Relaxed structures from a DFT study of interstitial H near the interface of SiO2 on the polar faces of 4H-SiC

They can include metastable forms and reference structures, such as a clean host or a free molecule. Learned potentials proposed many of the starting structures, and made any amorphous part.

A periodic cell (C182H17O126Si240, charge -1), relaxed in HSE06:
565
Lattice="10.6704 11.089 0 -11.524 11.089 0 -0.8096 0.6209 25.9901" pbc="T T T"
C 4.058 4.633 0.513
C 3.631 15.722 0.513
C 3.166 7.624 0.638
C 2.739 18.713 0.638
C 0.969 5.3 0.734
C -4.944 6.862 0.713
C 6.153 6.863 0.713
C -2.826 9.031 0.712
C 8.272 9.031 0.712
C -3.561 12.136 0.743
C 7.536 12.135 0.743
C -6.589 12.721 0.657
C 4.508 12.722 0.658
C 0.542 16.389 0.734
C 1.886 2.38 0.773
C -1.084 3.052 0.802
C -1.914 6.067 0.815
C 0.181 8.289 0.815
C -5.793 9.816 0.792
C 5.304 9.817 0.791
C -8.78 10.561 0.772
C 2.317 10.56 0.771
C -0.674 11.202 0.779
C 10.424 11.202 0.78
C 1.459 13.469 0.773
C -1.51 14.141 0.802
C -4.493 14.979 0.79
C 6.604 14.979 0.79
C -2.341 17.157 0.815
C -0.245 19.378 0.815
Si 2.75 5.851 1.182
Si -7.897 13.986 1.244
Si 3.2 13.985 1.245
Si 2.323 16.94 1.182
Si -6.223 8.086 1.343
Si 4.874 8.086 1.343
Si -4.065 10.327 1.284
Si 7.032 10.327 1.284
Si -5.789 16.218 1.305
Si 5.307 16.217 1.305
Si 0.606 3.579 1.398
Si -2.362 4.32 1.402
Si -0.227 6.584 1.447
Si -3.245 7.321 1.359
Si 1.893 8.818 1.356
Si -1.117 9.5 1.389
Si -7.063 11.043 1.373
Si 4.033 11.043 1.373
Si -10.065 11.751 1.394
Si 1.032 11.75 1.394
Si -4.928 13.265 1.363
Si 6.169 13.264 1.363
Si 0.18 14.668 1.398
Si -2.788 15.409 1.402
Si -0.654 17.673 1.447
Si -3.672 18.41 1.359
Si 1.467 19.907 1.355
Si -1.544 20.588 1.388
Si -1.892 12.454 1.511
Si 9.205 12.455 1.511
C 2.749 5.842 3.13
C 2.323 16.931 3.131
C -3.223 7.319 3.239
C -6.221 8.072 3.223
C 4.876 8.072 3.222
C 1.904 8.805 3.239
C -4.064 10.313 3.199
C 7.033 10.313 3.197
C -7.063 11.036 3.248
C 4.034 11.036 3.248
C -4.931 13.24 3.245
C 6.166 13.24 3.245
C -7.904 13.986 3.168
C 3.193 13.986 3.168
C -5.798 16.2 3.201
C 5.299 16.2 3.202
C -3.65 18.408 3.238
C 1.477 19.894 3.239
C 0.618 3.608 3.271
C -2.363 4.357 3.271
C -0.223 6.571 3.296
C -1.1 9.521 3.266
C -10.056 11.756 3.269
C 1.041 11.756 3.269
C -1.923 12.476 3.341
C 9.174 12.477 3.341
C 0.192 14.698 3.271
C -2.79 15.446 3.271
C -0.65 17.66 3.297
C -1.526 20.609 3.266
Si 2.34 4.124 3.827
Si 4.446 6.341 3.83
Si -4.507 8.572 3.841
Si 6.59 8.571 3.841
Si 1.914 15.214 3.829
Si 4.019 17.43 3.829
Si 0.209 1.895 3.929
Si -0.653 4.844 3.9
Si -3.662 5.594 3.861
Si 1.496 7.072 3.858
Si -1.517 7.804 3.895
Si -7.492 9.307 3.872
Si 3.605 9.307 3.873
Si 0.617 10.025 3.888
Si -2.373 10.75 3.907
Si 8.725 10.75 3.905
Si -5.354 11.518 3.869
Si 5.742 11.518 3.869
Si -8.34 12.268 3.863
Si 2.757 12.267 3.864
Si -0.218 12.984 3.928
Si -3.227 13.722 3.898
Si 7.869 13.722 3.898
Si -6.216 14.477 3.85
Si 4.881 14.475 3.851
Si -1.08 15.933 3.899
Si -4.089 16.684 3.861
Si 1.069 18.16 3.857
Si -1.945 18.893 3.895
Si 0.19 21.114 3.887
C 2.342 4.123 5.732
C -3.657 5.596 5.748
C 4.451 6.343 5.728
C 1.492 7.072 5.747
C -4.509 8.566 5.737
C 6.588 8.566 5.735
C -6.213 14.47 5.746
C 4.884 14.469 5.747
C 1.916 15.214 5.736
C -4.084 16.685 5.748
C 4.025 17.432 5.729
C 1.066 18.162 5.749
C 0.2 1.897 5.798
C -0.656 4.849 5.774
C -1.514 7.807 5.773
C -7.491 9.304 5.762
C 3.606 9.304 5.761
C 0.62 10.029 5.776
C -2.375 10.754 5.783
C 8.725 10.755 5.778
C -5.356 11.506 5.757
C 5.741 11.505 5.755
C -8.341 12.261 5.761
C 2.756 12.262 5.761
C -0.229 12.987 5.796
C -3.229 13.721 5.774
C 7.868 13.72 5.774
C -1.083 15.938 5.773
C -1.942 18.896 5.773
C 0.194 21.118 5.777
Si 0.64 3.628 6.384
Si -2.371 4.36 6.377
Si 2.761 5.841 6.382
Si -0.216 6.579 6.376
Si -3.234 7.327 6.365
Si -6.213 8.066 6.373
Si 4.883 8.067 6.377
Si 1.907 8.797 6.395
Si -1.086 9.531 6.405
Si -4.083 10.277 6.399
Si 7.016 10.278 6.395
Si -7.061 11.026 6.393
Si 4.035 11.025 6.397
Si -10.043 11.757 6.406
Si 1.053 11.758 6.405
Si -1.946 12.484 6.389
Si 9.151 12.483 6.389
Si -4.94 13.227 6.381
Si 6.156 13.224 6.384
Si -7.912 13.982 6.39
Si 3.185 13.979 6.393
Si 0.213 14.717 6.384
Si -2.799 15.451 6.377
Si -5.797 16.202 6.366
Si 5.301 16.199 6.364
Si 2.335 16.931 6.386
Si -0.645 17.667 6.374
Si -3.664 18.417 6.368
Si 1.48 19.886 6.392
Si -1.515 20.62 6.402
C -2.367 4.358 8.25
C -0.212 6.583 8.247
C -3.236 7.334 8.236
C -2.795 15.448 8.25
C -5.8 16.204 8.244
C 5.298 16.201 8.242
C -0.64 17.672 8.246
C -3.666 18.423 8.238
C 0.644 3.628 8.257
C 2.757 5.835 8.268
C -6.211 8.064 8.264
C 4.885 8.066 8.262
C -9.19 8.797 8.278
C 1.906 8.797 8.276
C -1.085 9.536 8.284
C -4.084 10.281 8.287
C 7.021 10.282 8.274
C -7.063 11.021 8.286
C 4.034 11.02 8.284
C -10.044 11.76 8.292
C 1.049 11.762 8.284
C -1.949 12.481 8.257
C 9.15 12.481 8.256
C -4.945 13.217 8.26
C 6.151 13.214 8.261
C -7.911 13.974 8.284
C 3.186 13.972 8.286
C 0.217 14.718 8.257
C 2.332 16.93 8.279
C -1.512 20.625 8.281
Si -1.057 3.106 8.849
Si -1.933 6.116 8.826
Si -1.485 14.196 8.85
Si 6.562 14.944 8.837
Si -4.536 14.951 8.838
Si -2.365 17.207 8.826
Si 1.054 5.347 8.912
Si -4.933 6.831 8.888
Si -7.908 7.565 8.915
Si 3.186 7.558 8.914
Si 0.203 8.302 8.915
Si -2.799 9.047 8.905
Si -5.789 9.784 8.921
Si 5.317 9.787 8.919
Si -8.765 10.523 8.916
Si 2.328 10.525 8.918
Si -11.762 11.267 8.908
Si -0.663 11.267 8.91
Si -3.65 12.009 8.916
Si 7.447 12.006 8.917
Si -6.642 12.742 8.94
Si -9.614 13.491 8.925
Si 1.483 13.488 8.927
Si -7.491 15.699 8.919
Si 3.606 15.693 8.919
Si 0.625 16.435 8.911
Si -5.367 17.927 8.907
Si -0.229 19.39 8.901
Si -3.229 20.136 8.904
Si 4.453 12.733 8.958
C -1.044 3.094 10.706
C -1.935 6.121 10.67
C -1.473 14.184 10.706
C -4.544 14.94 10.684
C 6.554 14.934 10.683
C -2.365 17.213 10.671
C 1.047 5.337 10.818
C -4.932 6.83 10.781
C 3.177 7.528 10.789
C -7.904 7.567 10.817
C 0.204 8.298 10.796
C -2.802 9.046 10.795
C -5.789 9.783 10.822
C 5.356 9.8 10.791
C -8.77 10.524 10.801
C 2.3 10.544 10.783
C -11.764 11.275 10.796
C -0.674 11.277 10.798
C -3.649 12.013 10.822
C 7.457 12.016 10.823
C -9.617 13.498 10.828
C 1.477 13.502 10.829
C -7.486 15.692 10.822
C 3.61 15.695 10.821
C 0.623 16.433 10.816
C -5.376 17.936 10.793
C -0.23 19.384 10.787
C -3.22 20.134 10.794
C -6.645 12.737 10.865
C 4.446 12.72 10.874
Si -2.367 4.354 11.087
Si -2.795 15.446 11.088
Si -5.328 5.09 11.383
Si 2.762 5.839 11.448
Si -0.253 6.57 11.394
Si -3.215 7.299 11.383
Si -9.2 8.799 11.415
Si 1.949 8.81 11.449
Si -1.075 9.539 11.393
Si -4.077 10.28 11.436
Si 7.027 10.282 11.434
Si -10.053 11.766 11.405
Si 1.042 11.766 11.408
Si 6.165 13.243 11.446
Si -4.92 13.257 11.446
Si -5.756 16.2 11.386
Si 2.338 16.93 11.448
Si -0.688 17.651 11.392
Si -3.659 18.391 11.385
Si -1.509 20.631 11.391
Si -1.512 1.428 11.45
Si 0.601 3.623 11.455
Si -6.196 8.059 11.459
Si 4.836 8.126 11.504
Si 4.006 10.916 11.521
Si -7.076 10.998 11.477
Si -1.939 12.515 11.45
Si -7.923 13.991 11.497
Si 3.179 13.976 11.496
Si 0.176 14.711 11.454
H 3.632 9.276 12.124
C -2.36 4.338 12.809
C -2.785 15.427 12.81
C -5.281 5.082 13.262
C -0.294 6.525 13.294
C -3.2 7.268 13.277
C -9.219 8.796 13.287
C 1.824 8.779 13.326
C -1.095 9.562 13.261
C -4.084 10.28 13.324
C 7.021 10.28 13.327
C -10.049 11.767 13.261
C 1.046 11.767 13.269
C -5.705 16.163 13.269
C -0.709 17.619 13.29
C -3.615 18.356 13.282
C -1.506 20.647 13.258
C -1.514 1.453 13.425
C 0.563 3.626 13.408
C 2.783 5.858 13.356
C 4.952 8.027 13.446
C -6.18 8.055 13.4
C -7.08 10.98 13.4
C 4.028 11.027 13.443
C -1.945 12.542 13.424
C -4.904 13.264 13.376
C 6.196 13.271 13.379
C 0.135 14.716 13.405
C 2.357 16.95 13.351
C -7.942 14.009 13.457
C 3.15 14.019 13.46
Si -0.908 4.793 13.836
Si -3.461 5.435 13.783
Si -1.504 7.815 13.837
Si -1.331 15.881 13.837
Si -3.887 16.526 13.784
Si -1.924 18.902 13.837
Si -2.745 2.882 13.864
Si -6.544 6.297 13.912
Si 4.561 6.293 13.929
Si 1.407 7.063 13.907
Si -10.481 10.046 13.877
Si 0.603 10.042 13.893
Si -2.375 10.776 13.921
Si 8.728 10.775 13.922
Si -3.169 13.97 13.866
Si 0.994 18.16 13.886
Si 0.222 1.874 13.987
Si 2.247 4.199 14.037
Si -4.436 8.525 13.952
Si 6.67 8.519 13.968
Si -7.544 9.215 14.027
Si 3.553 9.213 13.964
Si -5.357 11.519 13.96
Si 5.744 11.527 13.971
Si -8.365 12.238 13.956
Si 2.735 12.247 13.973
Si -0.206 12.962 13.989
Si -6.175 14.5 13.953
Si 4.919 14.503 13.952
Si 1.818 15.287 14.032
C -2.381 4.406 15.124
C -2.804 15.494 15.125
H 0.838 18.231 15.333
H 1.244 7.084 15.356
O -6.308 6.163 15.543
O -1.563 7.944 15.469
O -10.424 10.212 15.522
O 0.644 10.228 15.538
O -1.964 19.034 15.469
O 0.425 1.655 15.649
O 4.78 6.13 15.56
O -4.11 8.561 15.584
O 7.016 8.563 15.598
O -7.773 8.939 15.646
O 3.316 8.93 15.621
O -2.374 10.515 15.553
O 8.755 10.515 15.555
O -5.466 11.538 15.579
O 5.685 11.539 15.592
O -8.573 12.117 15.587
O 2.505 12.144 15.603
O -6.013 14.695 15.588
O 5.084 14.72 15.584
O 2.002 4.475 15.659
O -0.019 12.757 15.655
O 1.562 15.58 15.651
Si -2.614 9.004 16.114
Si -3.015 20.094 16.119
H -2.398 4.445 16.209
Si -9.997 11.631 16.209
Si 1.086 11.644 16.219
H -2.819 15.533 16.21
Si -6.344 15.976 16.518
Si 4.755 16.004 16.508
H -0.701 1.764 17.087
Si 2.408 5.135 17.09
O 2.461 6.747 17.096
Si -8.027 8.247 17.103
Si 3.079 8.256 17.076
Si -5.316 11.847 17.141
H -1.14 12.847 17.076
Si 1.97 16.226 17.084
O 2.011 17.84 17.087
Si 5.805 11.849 17.15
O -4.084 12.869 17.33
O 7.024 12.888 17.343
O -7.646 15.635 17.413
O 3.45 15.664 17.398
O -4.831 5.276 17.646
O -2.353 8.949 17.683
O -6.646 12.565 17.742
O 4.464 12.559 17.74
O -5.257 16.34 17.653
O -2.75 20.036 17.688
O -6.573 8.191 17.793
O 4.532 8.211 17.78
O -9.877 11.49 17.812
O 1.211 11.498 17.822
O -5.05 10.416 17.865
O 6.079 10.426 17.883
O -1.514 12.639 17.942
O -1.075 1.555 17.953
O 2.08 9.098 18.045
O -9.023 9.095 18.059
O 1.508 4.594 18.324
O 1.08 15.682 18.322
Si -2.922 13.248 18.384
Si 8.188 13.259 18.392
O -2.37 3.791 18.519
O -2.814 14.869 18.516
Si -5.531 9.074 18.636
Si 5.576 9.079 18.631
O -2.152 6.49 18.719
O -2.58 17.571 18.711
Si -2.714 7.997 18.93
Si -9.623 10.32 18.93
Si 1.479 10.314 18.922
Si -3.134 19.081 18.926
O -4.325 8.079 19.037
O -4.744 19.167 19.029
Si -6.983 13.311 19.144
Si 4.122 13.309 19.136
Si -5.229 5.041 19.238
Si -5.656 16.124 19.246
O -8.545 13.691 19.287
O 2.561 13.698 19.274
O -6.058 14.577 19.439
O 5.044 14.58 19.416
Si -2.408 5.083 19.493
Si -2.838 16.165 19.485
Si 1.88 3.719 19.647
Si 1.457 14.804 19.644
H -6.276 5.944 19.707
O 0.075 10.011 19.656
H -6.7 17.032 19.711
O -0.359 21.11 19.657
O -3.35 12.55 19.781
O 7.757 12.563 19.788
O -6.241 9.552 19.991
O 4.869 9.555 19.991
O -3.889 5.234 20.127
O 2.514 10.655 20.146
O -4.313 16.321 20.13
O 0.52 3.025 20.187
O -8.59 10.657 20.153
O 0.099 14.105 20.183
O -2.06 8.609 20.258
O -6.569 12.249 20.279
O 4.529 12.255 20.28
O -2.479 19.685 20.26
O -1.747 15.945 20.65
O -1.327 4.861 20.666
Si -7.043 10.764 20.666
Si 4.059 10.765 20.66
Si -1.003 9.691 20.811
Si -1.435 20.778 20.814
O 2.434 4.661 20.875
O 2.008 15.749 20.872
Si -0.517 3.607 21.297
O -1.841 10.983 21.31
O 9.249 10.977 21.314
Si -2.846 12.254 21.279
Si 8.253 12.257 21.285
Si -0.943 14.692 21.288
O -1.547 2.461 21.746
O -1.98 13.552 21.734
O 1.056 6.698 21.767
O 0.631 17.787 21.765
O -0.245 9.01 22.071
O -0.667 20.099 22.07
Si 1.658 5.247 22.177
O -6.578 10.684 22.218
O 4.519 10.687 22.215
O -4.171 12.025 22.205
O 6.926 12.029 22.209
Si 1.231 16.334 22.174
O 0.417 4.221 22.491
O -0.012 15.308 22.484
Si 0.195 7.634 22.766
Si -0.23 18.723 22.765
Si -5.472 11.53 23.062
Si 5.625 11.531 23.062
O -1.122 6.789 23.225
O -1.547 17.878 23.224
O 2.538 5.497 23.512
O 2.11 16.583 23.51
O -6.298 12.661 23.839
O 4.798 12.659 23.842
O 1.147 7.922 24.049
O 0.721 19.009 24.049
O -2.264 4.461 24.127
O -2.69 15.55 24.128
O -7.405 14.789 24.242
O 3.693 14.789 24.242
O -1.339 2.033 24.342
O -6.024 5.997 24.325
O -7.165 8.187 24.287
O 3.932 8.186 24.287
O -4.425 8.25 24.304
O -4.931 10.654 24.295
O 6.166 10.653 24.294
O -1.767 13.122 24.339
O -6.45 17.085 24.326
O -4.851 19.339 24.304
O -8.72 10.117 24.351
O 2.378 10.117 24.351
O -2.388 10.38 24.359
O -11.098 11.253 24.353
O -0.001 11.253 24.353
O -8.893 12.67 24.382
O 2.203 12.671 24.383
O -2.814 21.47 24.359
Si -1.505 5.876 24.494
Si -1.931 16.965 24.494
Si -7.844 16.263 24.619
Si 3.252 16.263 24.618
Si -5.783 7.517 24.839
Si 5.315 7.517 24.839
Si -8.659 8.564 24.78
Si 2.438 8.564 24.78
Si -3.785 9.678 24.85
Si 7.312 9.678 24.849
Si -7.441 13.292 24.763
Si 3.656 13.292 24.764
Si -9.598 11.324 24.922
Si 1.498 11.324 24.922
Si -1.466 11.631 24.909
Si 9.632 11.631 24.91
Si -2.3 3.123 25.072
Si -2.726 14.212 25.071
O -0.098 5.667 25.313
O -0.524 16.756 25.312
O -2.543 6.763 25.373
O -4.076 13.233 25.358
O 7.021 13.234 25.358
O -2.969 17.852 25.373
H 0.994 3.009 25.669
H -0.648 8.866 25.711
H -6.632 10.448 25.69
H 4.465 10.449 25.689
H 0.567 14.098 25.669
H -5.272 15.587 25.686
H 5.825 15.587 25.686
H -1.073 19.954 25.711
